Relaxed structures: amorphous In64Hf19Si17 oxide

A learned potential made each cell by melting and quenching, and DFT then relaxed it at 0 K.

A cell of the glass, with its volume free (Hf7In24O62Si6), relaxed in r2SCAN+rVV10:
99
Lattice="10.7817 0 0 0 10.7817 0 0 0 10.7817" pbc="T T T"
O 3.115 0.974 0.246
O 4.123 6.333 0.236
O 9.317 7.437 0.157
O 6.463 4.91 0.291
Hf 1.49 10.496 0.309
O 0.996 3.305 0.368
O 8.402 9.996 0.373
O 6.047 1.912 0.58
O 9.149 4.673 0.627
O 10.643 0.882 0.676
O 3.811 3.658 0.682
O 6.467 7.79 0.678
In 4.192 8.35 0.71
O 5.288 10.066 0.845
Hf 7.463 3.279 0.937
O 0.791 8.733 1.638
In 2.568 2.331 1.698
In 4.964 5.038 1.761
O 8.936 2.45 2.025
In 10.494 3.799 2.011
In 9.168 0.366 2.127
In 10.195 7.199 2.082
In 5.478 0.72 2.246
O 2.126 10.655 2.402
In 7.165 8.078 2.575
O 3.17 8.209 2.721
O 6.531 3.814 2.814
O 0.411 5.574 2.853
Si 1.789 9.126 2.896
O 9.022 9.074 2.981
O 8.479 6.43 3.08
O 4.036 1.861 3.171
O 1.249 2.933 3.228
O 5.873 6.432 3.184
O 7.283 0.67 3.281
O 3.584 4.976 3.358
O 10.526 0.416 3.841
O 5.79 9.122 3.809
Hf 7.384 5.151 4.171
In 4.153 7.008 4.178
In 1.693 4.862 4.293
O 1.021 8.827 4.291
In 4.434 3.354 4.54
O 8.594 3.555 4.634
In 1.394 1.43 4.693
Hf 9.747 9.561 4.833
In 7.501 1.81 4.986
O 5.743 4.688 5.389
Si 6.085 8.99 5.409
O 2.703 6.43 5.522
O 2.585 3.302 5.573
O 7.659 8.728 5.694
O 3.016 0.492 5.765
O 5.445 1.924 5.796
O 9.973 7.819 5.751
O 8.758 0.398 5.886
O 5.19 7.698 5.921
O 0.499 5.108 6.066
O 8.062 5.604 6.225
O 5.471 10.218 6.247
O 0.02 2.197 6.28
In 1.016 7.284 6.348
Si 4.531 0.727 6.458
In 9.578 4.024 6.514
O 0.257 10.429 6.569
Si 9.994 0.874 6.853
O 7.913 2.806 7.189
In 8.548 7.434 7.25
In 6.463 4.514 7.334
In 1.927 4.219 7.373
O 2.263 8.594 7.534
In 4.038 7.371 7.673
In 2.113 10.65 7.688
O 4.056 0.816 8.026
O 10.448 6.922 8.226
O 9.501 1.127 8.345
O 5.223 5.789 8.314
O 2.406 6.102 8.383
O 6.849 0.593 8.636
O 10.533 3.974 8.637
Si 7.489 2.052 8.662
O 6.109 3.036 8.817
O 2.92 3.405 8.908
O 7.946 5.911 8.894
O 8.206 8.729 8.937
O 1.234 0.886 9.233
O 5.259 8.29 9.197
In 1.286 7.717 9.399
Hf 10.569 2.135 9.834
In 4.416 2.17 9.798
Hf 9.81 5.589 9.777
Hf 6.263 6.507 9.914
O 10.758 9.363 9.873
In 6.526 9.864 9.931
O 8.416 2.533 9.958
Si 9.228 8.925 10.218
In 2.544 4.92 10.336
O 2.631 9.021 10.287
O 0.829 6.104 10.687

A cell of the glass, with its volume free (Hf7In24O64Si7), relaxed in r2SCAN+rVV10:
102
Lattice="10.9218 0 0 0 10.9218 0 0 0 10.9218" pbc="T T T"
O 3.668 4.69 0.189
O 6.915 6.846 0.227
In 8.004 3.024 0.306
O 7.945 9.601 0.524
In 5.998 8.777 0.638
O 1.115 2.657 0.777
In 9.776 8.767 0.826
O 6.279 1.638 0.933
O 3.112 10.833 0.932
O 0.97 5.2 0.959
O 9.377 6.61 0.985
O 0.223 10.338 1.019
In 2.226 8.924 1.088
O 4.178 7.856 1.347
O 9.101 1.707 1.399
O 6.697 4.289 1.502
Hf 2.544 4.027 1.744
In 7.694 0.244 1.827
O 0.474 7.683 1.757
Si 10.755 6.005 1.853
O 3.788 2.361 1.97
In 10.645 2.681 2.334
O 9.65 4.63 2.326
In 7.696 6.003 2.401
O 6.048 9.972 2.456
In 5.682 2.728 2.685
O 3.654 5.581 2.712
Si 4.373 7.063 2.784
In 3.13 0.464 2.98
O 5.974 7.094 3.076
O 1.916 9.612 3.093
O 1.222 1.308 3.437
O 0.245 6.034 3.46
In 0.005 10.514 3.468
O 8.825 10.68 3.516
O 8.541 7.641 3.564
O 1.858 3.754 3.652
In 1.418 7.689 3.914
O 3.552 7.787 3.969
In 6.868 8.998 4.15
O 5.272 4.105 4.215
O 7.19 2.556 4.277
O 10.037 2.656 4.318
O 7.758 5.123 4.416
O 4.346 0.789 4.628
In 9.871 4.742 4.582
O 10.669 8.73 4.588
Si 6.719 4 4.938
In 3.421 4.901 4.856
Si 9.398 7.802 4.987
In 8.633 1.182 5.17
Hf 1.132 2.426 5.307
O 6.824 0.081 5.395
O 5.108 9.184 5.382
O 10.67 0.503 5.543
O 2.075 6.423 5.486
Si 5.226 10.806 5.655
O 9.872 6.469 5.786
O 8.263 8.594 5.884
O 2.946 3.297 6.037
O 4.74 6.277 5.95
O 2.196 9.421 6.052
O 0.18 3.991 6.168
Hf 3.511 7.938 6.211
O 6.611 4.091 6.562
O 1.696 1.338 6.968
In 0.757 5.758 7.041
Hf 0.79 10.43 7.012
O 8.587 2.137 7.178
O 4.842 0.02 7.28
O 10.655 8.609 7.267
In 6.045 6.439 7.463
O 2.259 7.118 7.841
O 4.784 8.336 7.9
Hf 8.723 8.86 7.917
In 3.118 2.594 7.972
O 9.565 10.788 8.093
Hf 6.873 2.987 8.224
O 7.86 6.933 8.213
O 7.004 9.749 8.244
Si 5.409 9.786 8.349
Si 9.276 1.393 8.514
O 1.945 4.345 8.637
O 5.145 2.382 8.84
O 4.892 5.623 8.918
O 10.638 5.923 8.911
In 0.752 8.109 9.043
O 1.248 10.176 9.016
O 10.628 1.967 9.23
O 7.98 1.726 9.493
O 7.233 4.464 9.497
In 2.974 5.998 9.509
O 9.579 8.161 9.729
O 2.773 1.723 9.789
Hf 8.818 6.124 9.87
In 0.435 3.907 9.978
O 5.099 10.082 9.951
In 1.129 0.72 10.528
O 9.45 4.31 10.549
O 2.095 7.596 10.479
In 4.495 1.125 10.717
In 5.63 5.226 10.803

A cell of the glass, with its volume free (Hf7In24O62Si6), relaxed in r2SCAN+rVV10:
99
Lattice="10.9598 0 0 0 10.9598 0 0 0 10.9598" pbc="T T T"
In 8.131 10.648 0.05
O 6.195 6.11 0.08
O 6.554 9.018 0.106
In 2.657 3.79 0.214
O 9.068 8.927 0.593
Si 4.175 1.401 0.838
O 0.673 3.708 0.777
O 8.941 6.175 0.847
O 8.901 3.259 0.931
O 2.57 1.534 1.089
O 1.054 9.203 1.502
O 10.865 0.644 1.571
In 7.068 2.282 1.791
In 5.197 5.616 1.906
In 3.017 8.303 1.883
O 7.353 0.123 1.996
O 3.562 4.38 2.018
O 5.001 1.722 2.203
In 10.545 2.645 2.214
In 5.973 9.397 2.277
O 5.028 7.556 2.42
O 6.648 4.215 2.494
O 3.999 10.064 2.532
Si 0.372 10.304 2.472
In 8.453 5.177 2.634
O 2.328 6.762 2.982
O 10.361 4.674 3.235
O 10.046 9.759 3.312
O 8.848 2.131 3.4
In 3.444 3.036 3.547
O 1.257 2.965 3.68
O 7.788 6.713 3.743
O 1.339 10.667 3.708
In 8.407 0.035 3.831
O 7.183 9.266 4.024
Si 0.433 4.181 4.401
In 3.4 10.684 4.45
Si 2.017 6.801 4.543
Si 7.758 7.918 4.759
O 4.062 1.607 4.921
O 0.804 7.783 4.865
O 1.497 5.266 4.991
O 4.409 4.149 5.093
O 6.991 1.106 5.166
Hf 0.106 9.571 5.257
O 3.333 7.005 5.508
O 9.14 8.395 5.525
O 4.88 9.662 5.542
O 9.732 0.343 5.562
In 8.831 2.353 5.557
O 10.504 3.695 5.682
O 7.275 3.792 5.924
O 2.05 10.01 5.907
Hf 5.566 2.656 5.989
O 6.836 7.66 6.135
In 6.535 10.488 6.6
In 3.384 4.936 6.72
Hf 4.697 8.029 6.697
O 9.49 6.029 6.981
O 1.968 3.322 7.077
O 10.932 9.438 7.345
In 0.22 4.76 7.414
O 5.882 1.257 7.452
Hf 8.628 7.825 7.507
In 8.132 4.607 7.638
O 0.725 1.045 7.721
O 8.867 2.274 7.695
In 9.724 0.299 7.784
O 4.869 3.644 7.785
O 1.822 5.932 7.756
O 4.708 6.318 7.816
O 8.172 9.867 7.781
Hf 1.883 10.153 7.861
O 3.135 0.892 8.126
Si 1.969 2.045 8.055
O 3.165 8.597 8.133
O 5.666 9.169 8.108
O 7.282 6.576 8.727
O 9.939 4.328 9.11
In 5.452 1.962 9.234
O 7.016 3.835 9.262
Hf 5.556 5.261 9.288
O 9.427 7.758 9.346
In 2.589 6.904 9.389
O 1.704 2.57 9.59
In 8.772 2.637 9.839
O 1.215 10.031 9.827
In 4.764 9.344 9.896
O 9.797 0.726 9.967
O 3.674 5.235 10.085
O 7.124 1.461 10.567
O 0.896 6.736 10.62
Hf 7.825 7.379 10.645
O 4.624 0.255 10.733
In 0.95 0.932 10.701
In 10.925 8.59 10.691
O 3.486 8.101 10.85
O 4.533 2.768 10.858
In 10.518 5.201 10.911

A cell of the glass, with its volume free (Hf7In24O62Si6), relaxed in r2SCAN+rVV10:
99
Lattice="10.914 0 0 0 10.914 0 0 0 10.914" pbc="T T T"
O 3.005 10.061 0.035
O 4.995 0.937 0.058
O 7.167 9.817 0.118
O 10.596 10.196 0.114
In 8.809 0.23 0.221
In 7.929 4.283 0.462
O 4.957 7.942 0.542
O 0.71 4.759 0.703
O 3.54 5.673 0.664
O 9.067 2.263 0.756
O 1.206 7.392 0.916
In 7.582 7.802 0.859
Hf 5.176 10.085 1.024
O 1.108 1.708 1.337
In 5.618 2.479 1.44
O 3.605 2.697 1.528
O 6.825 5.968 1.608
O 9.386 7.637 1.827
O 9.291 4.832 1.951
In 2.226 8.926 1.964
O 6.22 0.571 2.246
In 2.867 4.443 2.228
Hf 10.869 6.181 2.189
O 8.823 10.776 2.33
O 7.213 3.361 2.432
O 6.367 8.812 2.403
O 3.767 10.4 2.446
In 8.78 2.001 2.84
In 5.156 7.008 2.828
Si 1.021 1.189 2.88
In 10.13 9.246 2.946
O 0.954 10.461 2.871
O 4.665 4.952 3.225
O 3.298 7.679 3.316
Hf 7.743 5.176 3.404
O 1.46 5.349 3.369
O 0.587 7.775 3.444
Hf 7.124 10.27 3.61
O 10.639 1.846 3.67
O 2.143 1.747 3.944
In 3.943 0.682 4.208
O 9.53 5.797 4.211
O 6.747 6.762 4.201
O 7.817 1.115 4.479
O 8.741 9.191 4.609
O 5.155 2.307 4.744
O 5.5 10.206 4.703
Hf 1.963 6.958 4.809
O 7.118 4.142 5.053
In 4.828 4.35 5.197
In 0.565 2.254 5.718
Si 10.122 5.346 5.687
Hf 6.962 2.25 5.849
O 10.06 3.74 5.849
O 3.547 6.004 5.772
O 1.622 8.647 5.836
In 7.511 7.434 5.946
O 0.647 5.975 5.953
O 0.456 0.105 6.075
O 3.171 10.825 6.095
In 9.363 10.189 6.343
Si 1.773 10.094 6.489
O 9.046 6.158 6.706
In 5.162 10.032 6.716
O 8.935 1.239 6.774
O 7.243 9.322 6.804
O 2.031 2.846 6.989
O 5.922 1.061 7.053
O 5.055 4.251 7.28
O 6.29 6.503 7.306
O 4.169 8.268 7.323
Hf 4.257 6.237 7.671
O 7.589 2.958 7.81
O 9.521 9.127 8.131
O 1.737 9.974 8.165
Si 8.744 1.871 8.269
Si 2.601 3.194 8.448
In 6.78 4.767 8.48
O 2.757 4.845 8.645
In 9.398 6.672 8.697
O 3.803 2.186 8.938
In 7.379 9.41 8.909
O 5.363 10.165 8.937
O 10.048 2.307 9.028
In 5.761 1.56 9.076
O 0.413 7.123 9.093
In 3.497 9.261 9.085
O 7.918 0.733 9.193
In 0.245 9.164 9.441
O 8.63 4.933 9.542
O 3.325 7.219 9.537
O 5.406 5.889 9.636
O 7.877 7.579 9.734
O 1.668 2.743 9.766
In 1.697 5.957 10.231
O 6.388 3.221 10.434
Si 4.436 6.627 10.652
In 2.869 1.39 10.909
In 10.865 2.953 10.851

A cell of the glass, with its volume free (Hf7In24O64Si7), relaxed in r2SCAN+rVV10:
102
Lattice="11.0925 0 0 0 11.0925 0 0 0 11.0925" pbc="T T T"
O 6.861 2.164 0.041
In 8.716 3.774 0.028
In 2.19 10.281 0.005
Si 6.016 0.698 0.173
O 10.977 7.147 0.191
In 10.032 0.174 0.3
Si 5.748 3.397 0.297
O 6.802 4.662 0.414
O 1.784 1.298 0.596
O 9.618 5.078 1.245
O 8.434 10.293 1.18
O 6.152 8.515 1.315
Si 10.029 6.605 1.393
O 2.005 5.732 1.503
O 4.783 6.333 1.633
O 8.719 7.647 1.598
In 3.611 1.328 1.662
O 4.849 3.164 1.666
O 3.372 10.281 1.672
O 5.79 0.52 1.783
In 3.966 8.313 1.756
O 0.107 10.238 1.84
O 10.857 6.799 2.801
In 9.498 9.463 2.822
In 6.894 7.362 2.947
O 0.27 2.397 3.119
In 4.845 4.787 3.05
In 0.802 0.458 3.214
O 6.846 5.31 3.438
Hf 1.67 6.069 3.403
O 2.944 7.675 3.532
O 2.842 0.995 3.628
In 6.483 11.026 3.598
O 9.442 0.367 3.651
O 2.9 4.539 3.917
O 7.52 9.29 3.874
O 0.068 4.644 4.318
Si 0.142 3.052 4.553
O 10.129 8.66 4.612
O 4.674 10.372 4.615
O 5.6 7.293 4.714
O 7.368 1.44 4.792
In 10.079 6.35 4.816
Si 3.753 0.613 4.95
Si 8.949 0.989 5.035
O 4.678 1.966 4.971
O 8.179 6.907 5.031
O 0.732 11.015 5.182
O 5.032 4.532 5.259
O 0.951 6.906 5.283
In 4.015 8.364 5.337
O 9.88 2.369 5.426
Hf 6.675 5.603 5.517
O 1.371 2.735 5.609
Hf 3.325 3.538 5.709
In 8.441 8.922 5.842
In 0.635 9.087 5.881
O 7.684 4.042 6.285
O 8.848 11.009 6.282
O 3.06 0.525 6.414
In 6.285 2.362 6.505
O 2.457 8.464 6.651
O 10.208 5.243 6.927
In 1.025 0.972 7.043
O 2.597 4.903 7.009
In 1.018 6.147 7.209
O 9.886 7.97 7.256
O 4.462 3.014 7.428
O 4.81 8.026 7.43
O 5.8 0.5 7.463
Hf 9.337 3.332 7.506
O 6.92 6.45 7.521
O 7.242 9.055 7.581
O 0.294 10.154 7.678
O 7.92 2.051 7.97
Si 6.26 7.858 8.066
O 10.842 2.224 8.174
In 7.651 0.017 8.259
In 8.913 6.347 8.303
In 4.05 0.829 8.461
O 2.333 2.013 8.717
In 3.121 8.265 8.675
In 3.253 4.069 8.845
O 1.024 7.415 8.884
Hf 10.534 8.961 9.035
O 8.965 4.453 9.17
O 3.233 10.205 9.273
O 3.505 6.228 9.503
O 8.984 10.272 9.617
O 6.173 7.756 9.716
O 8.874 7.75 9.833
O 1.43 4.488 9.921
In 0.84 2.473 10.142
O 4.815 4.006 10.219
O 0.349 10.176 10.312
O 6.548 10.596 10.342
O 4.576 1.231 10.711
In 5.243 6.127 10.72
Hf 1.662 6.362 10.789
O 10.04 2.184 11.027
Hf 7.636 8.913 11.006
O 2.744 8.12 11.091

A cell of the glass, with its volume free (Hf8In24O64Si6), relaxed in r2SCAN+rVV10:
102
Lattice="11.1304 0 0 0 11.1304 0 0 0 11.1304" pbc="T T T"
O 6.212 2.142 0.001
O 3.037 2.225 0.277
In 4.919 6.665 0.356
O 3.67 8.27 0.381
O 2.096 10.379 0.541
Si 7.753 8.797 0.589
O 3.022 5.646 0.882
O 9.273 9.202 0.917
O 8.814 1.177 0.974
O 0.121 7.197 0.986
In 6.582 3.838 1.091
In 9.34 6.243 1.082
O 7.439 7.288 1.113
In 6.872 0.65 1.246
In 4.453 9.836 1.456
O 0.194 0.787 1.614
O 6.754 9.677 1.553
In 2.041 7.555 1.824
Si 1.315 10.797 1.937
O 4.801 3.53 2.014
O 8.216 4.684 2.078
Si 9.859 1.191 2.181
Hf 3.418 2.037 2.303
O 5.252 6.382 2.409
O 5.095 0.509 2.464
O 0.756 9.413 2.588
O 2.052 3.407 2.702
O 2.451 0.327 2.841
In 3.629 5.067 2.842
In 9.875 9.12 2.935
O 9.914 2.601 3.015
O 3.493 8.735 2.977
O 9.201 7.132 3.14
In 7.032 6.907 3.2
O 7.164 2.121 3.329
O 9.545 0.054 3.363
O 1.904 6.191 3.43
In 0.532 3.563 3.989
Hf 8.268 3.71 3.972
O 4.096 2.193 4.236
Hf 5.763 0.975 4.442
O 10.013 4.68 4.585
O 7.193 5.322 4.676
O 4.166 5.096 4.833
O 6.686 8.173 4.941
In 3.445 9.175 4.923
O 9.222 8.912 5.145
In 9.807 6.675 5.159
In 9.539 0.844 5.329
O 7.448 10.888 5.287
O 0.186 2.013 5.377
O 0.519 7.55 5.434
O 4.655 10.744 5.437
In 2.254 6.234 5.486
O 1.942 4.039 5.696
Si 7.686 9.286 5.682
O 8.493 2.658 5.889
Hf 3.981 3.321 5.903
O 5.782 2.255 5.982
In 5.705 6.298 5.978
O 3.925 7.483 6.127
O 2.174 9.748 6.495
In 0.216 9.106 6.758
O 2.847 1.875 6.928
O 10.4 10.929 6.872
O 8.939 6.204 6.998
Hf 1.018 2.708 7.063
O 4.967 4.601 7.108
O 0.058 4.712 7.31
O 7.617 9.084 7.302
In 3.623 11.079 7.324
In 9.22 4.105 7.372
In 7.002 1.934 7.574
O 1.928 6.484 7.599
O 6.521 6.637 8.014
O 10.438 2.377 8.158
O 4.621 9.387 8.191
O 5.293 0.918 8.338
O 7.477 3.765 8.444
Si 1.156 5.284 8.368
In 3.426 7.774 8.4
O 10.221 8.397 8.366
Hf 8.343 7.471 8.494
O 2.003 3.893 8.611
O 7.902 0.484 8.738
In 9.916 0.45 8.799
Hf 5.808 4.916 8.905
In 6.32 10.188 8.989
O 2.799 0.264 9.347
O 4.556 3.426 9.532
O 4.142 6.152 9.496
O 1.8 8.844 9.453
O 0.85 5.754 9.861
O 0.189 10.794 9.964
Hf 4.467 1.511 10.146
O 9.208 6.586 10.118
In 0.044 7.684 10.093
O 7.453 8.806 10.097
Si 1.736 10.389 10.054
In 2.859 4.305 10.494
O 6.364 5.307 10.823
O 5.288 10.881 10.873
